Relaxed structures: I4/mmm Rb2HgO2(001) on Fd-3m Ge(100)

5 cells of Rb2HgO2(001) on 5 of Ge(100), with [210] along [01-3]; the film is strained by −2.1% and −2.1% in the plane and +1.3% along its normal. The learned potential PET-MAD placed the film on the substrate, for up to three pairs of terminations. DFT then relaxed up to 6 Å on each side of the interface, with the rest of the substrate held and the rest of the film rigid, and the same atoms of each slab alone.

The interface (80 Ge, 10 H, 15 Hg, 30 O and 30 Rb atoms), relaxed in r2SCAN+rVV10:
165
Lattice="4.0008 8.0016 0 -8.0016 4.0008 0 0 0 60.48" pbc="T T F"
H -2.807 2.016 7.838
H -1.188 2.007 7.843
H -6.807 6.016 7.838
H -5.189 6.008 7.843
H -2.807 6.016 7.838
H -1.188 6.008 7.843
H 1.194 6.016 7.838
H 2.812 6.008 7.843
H -2.807 10.017 7.838
H -1.188 10.009 7.843
Ge -3.996 2.009 8.782
Ge 0.005 2.009 8.782
Ge -3.996 6.01 8.782
Ge 0.005 6.01 8.782
Ge -3.996 10.011 8.782
Ge 0.003 0.008 10.159
Ge -3.997 4.009 10.159
Ge 0.003 4.009 10.159
Ge -3.997 8.01 10.159
Ge 0.003 8.01 10.159
Ge -5.998 4.005 11.569
Ge -1.997 4.005 11.569
Ge 2.004 4.005 11.569
Ge -1.997 8.006 11.569
Ge 2.004 8.006 11.569
Ge -1.999 2.005 12.99
Ge -6 6.005 12.99
Ge -1.999 6.005 12.99
Ge 2.001 6.005 12.99
Ge -2 10.006 12.99
Ge -4.001 2 14.406
Ge 0 2 14.406
Ge -4.001 6.001 14.406
Ge 0 6.001 14.406
Ge -4.001 10.002 14.406
Ge 0 0 15.821
Ge -4.001 4.001 15.821
Ge 0 4.001 15.821
Ge -4.001 8.002 15.821
Ge 0 8.002 15.821
Ge -6.001 4.001 17.235
Ge -2 4.001 17.235
Ge 2 4.001 17.235
Ge -2 8.002 17.235
Ge 2 8.002 17.235
Ge -2 2 18.65
Ge -6.001 6.001 18.65
Ge -2 6.001 18.65
Ge 2 6.001 18.65
Ge -2 10.002 18.65
Ge -4.001 2 20.064
Ge 0 2 20.064
Ge -4.001 6.001 20.064
Ge 0 6.001 20.064
Ge -4.001 10.002 20.064
Ge 0 0 21.479
Ge -4.001 4.001 21.479
Ge 0 4.001 21.479
Ge -4.001 8.002 21.479
Ge 0 8.002 21.479
Ge -6.001 4.001 22.893
Ge -2 4.001 22.893
Ge 2 4.001 22.893
Ge -2 8.002 22.893
Ge 2 8.002 22.893
Ge -2 2 24.308
Ge -6.001 6.001 24.308
Ge -2 6.001 24.308
Ge 2 6.001 24.308
Ge -2 10.002 24.308
Ge 0.005 1.929 25.713
Ge -3.99 2.055 25.71
Ge -0.008 5.922 25.713
Ge -4.013 6.076 25.722
Ge -4.002 10.014 25.771
Ge 0.002 7.987 27.017
Ge -0.051 3.891 27.137
Ge -3.939 4.095 27.128
Ge -4.002 8.032 27.24
Ge 3.989 7.99 27.239
Ge 1.929 3.873 28.642
Ge -1.998 4.01 28.63
Ge -5.973 4.138 28.645
Ge -1.92 7.88 28.582
Ge 1.911 8.126 28.606
Ge -0.987 10.011 29.364
Ge 1.004 6.005 29.451
Ge -5.191 6.018 30.044
Ge -2.609 2.06 30.121
Ge -1.437 5.97 30.123
Rb 0.098 7.917 33.098
Rb -5.484 8.699 33.064
Rb -2.292 11.13 33.065
Rb -0.721 2.329 33.173
Rb -3.089 5.504 33.243
O -5.921 5.916 33.701
O 2.919 7.495 33.704
O -2.704 8.354 33.725
O -3.533 2.702 33.77
O -0.247 5.12 33.755
Hg -3.53 2.696 35.723
Hg -0.269 5.109 35.709
Hg -5.919 5.909 35.663
Hg 2.901 7.49 35.661
Hg -2.706 8.335 35.682
O -5.913 5.9 37.634
O 2.887 7.496 37.632
O -3.515 2.697 37.691
O -0.308 5.098 37.678
O -2.709 8.304 37.651
Rb -0.71 2.3 38.102
Rb -3.111 5.5 38.102
Rb 0.09 7.901 38.102
Rb -5.511 8.701 38.102
Rb -2.311 11.101 38.102
Rb -3.512 2.7 40.448
Rb -0.311 5.1 40.448
Rb -5.912 5.901 40.448
Rb 2.89 7.501 40.448
Rb -2.712 8.301 40.448
O -0.712 2.298 40.905
O -3.112 5.499 40.905
O 0.088 7.899 40.905
O -5.513 8.699 40.905
O -2.312 11.1 40.905
Hg -0.712 2.298 42.889
Hg -3.113 5.499 42.889
Hg 0.088 7.899 42.889
Hg -5.513 8.699 42.889
Hg -2.313 11.1 42.889
O -0.711 2.298 44.874
O -3.112 5.498 44.874
O 0.089 7.899 44.874
O -5.512 8.699 44.874
O -2.312 11.099 44.874
Rb -3.511 2.7 45.327
Rb -0.31 5.1 45.327
Rb -5.911 5.901 45.327
Rb 2.89 7.501 45.327
Rb -2.711 8.301 45.327
Rb -0.711 2.3 47.674
Rb -3.112 5.5 47.674
Rb 0.089 7.901 47.674
Rb -5.512 8.701 47.674
Rb -2.311 11.102 47.674
O -3.512 2.698 48.13
O -0.312 5.098 48.13
O -5.913 5.899 48.13
O 2.889 7.499 48.13
O -2.712 8.299 48.13
Hg -3.511 2.701 50.098
Hg -0.31 5.101 50.098
Hg -5.911 5.901 50.098
Hg 2.891 7.502 50.098
Hg -2.71 8.302 50.098
O -3.505 2.702 52.067
O -0.304 5.103 52.067
O -5.906 5.903 52.067
O 2.896 7.503 52.067
O -2.705 8.303 52.067
Rb -0.706 2.303 52.61
Rb -3.106 5.503 52.61
Rb 0.094 7.904 52.61
Rb -5.507 8.704 52.61
Rb -2.306 11.104 52.61

The strained slab of I4/mmm Rb2HgO2(001) alone (15 Hg, 30 O and 30 Rb atoms), relaxed in r2SCAN+rVV10:
75
Lattice="4.0008 8.0016 0 -8.0016 4.0008 0 0 0 33.6" pbc="T T F"
Rb -0.712 2.296 7.127
Rb -3.112 5.496 7.127
Rb 0.088 7.897 7.127
Rb -5.513 8.697 7.127
Rb -2.312 11.098 7.127
O -3.512 2.696 7.617
O -0.312 5.096 7.617
O -5.913 5.897 7.617
O 2.889 7.497 7.617
O -2.712 8.297 7.617
Hg -3.514 2.694 9.585
Hg -0.314 5.095 9.585
Hg -5.915 5.895 9.585
Hg 2.887 7.495 9.585
Hg -2.714 8.295 9.585
O -3.517 2.692 11.552
O -0.316 5.093 11.552
O -5.917 5.893 11.552
O 2.885 7.493 11.552
O -2.716 8.293 11.552
Rb -0.715 2.293 12.017
Rb -3.115 5.493 12.017
Rb 0.085 7.894 12.017
Rb -5.516 8.694 12.017
Rb -2.315 11.094 12.017
Rb -3.516 2.693 14.364
Rb -0.316 5.093 14.364
Rb -5.917 5.894 14.364
Rb 2.885 7.494 14.364
Rb -2.716 8.294 14.364
O -0.716 2.291 14.82
O -3.117 5.492 14.82
O 0.084 7.892 14.82
O -5.517 8.692 14.82
O -2.317 11.093 14.82
Hg -0.717 2.291 16.805
Hg -3.118 5.492 16.805
Hg 0.083 7.892 16.805
Hg -5.518 8.692 16.805
Hg -2.317 11.093 16.805
O -0.716 2.291 18.79
O -3.116 5.491 18.79
O 0.084 7.892 18.79
O -5.517 8.692 18.79
O -2.316 11.092 18.79
Rb -3.515 2.693 19.243
Rb -0.315 5.093 19.243
Rb -5.916 5.894 19.243
Rb 2.886 7.494 19.243
Rb -2.715 8.294 19.243
Rb -0.716 2.293 21.59
Rb -3.116 5.493 21.59
Rb 0.084 7.894 21.59
Rb -5.517 8.694 21.59
Rb -2.316 11.095 21.59
O -3.517 2.691 22.046
O -0.316 5.091 22.046
O -5.917 5.892 22.046
O 2.884 7.492 22.046
O -2.717 8.292 22.046
Hg -3.515 2.694 24.014
Hg -0.315 5.094 24.014
Hg -5.916 5.894 24.014
Hg 2.886 7.495 24.014
Hg -2.715 8.295 24.014
O -3.51 2.695 25.983
O -0.309 5.095 25.983
O -5.91 5.896 25.983
O 2.892 7.496 25.983
O -2.71 8.296 25.983
Rb -0.71 2.296 26.526
Rb -3.111 5.496 26.526
Rb 0.09 7.897 26.526
Rb -5.511 8.697 26.526
Rb -2.311 11.097 26.526
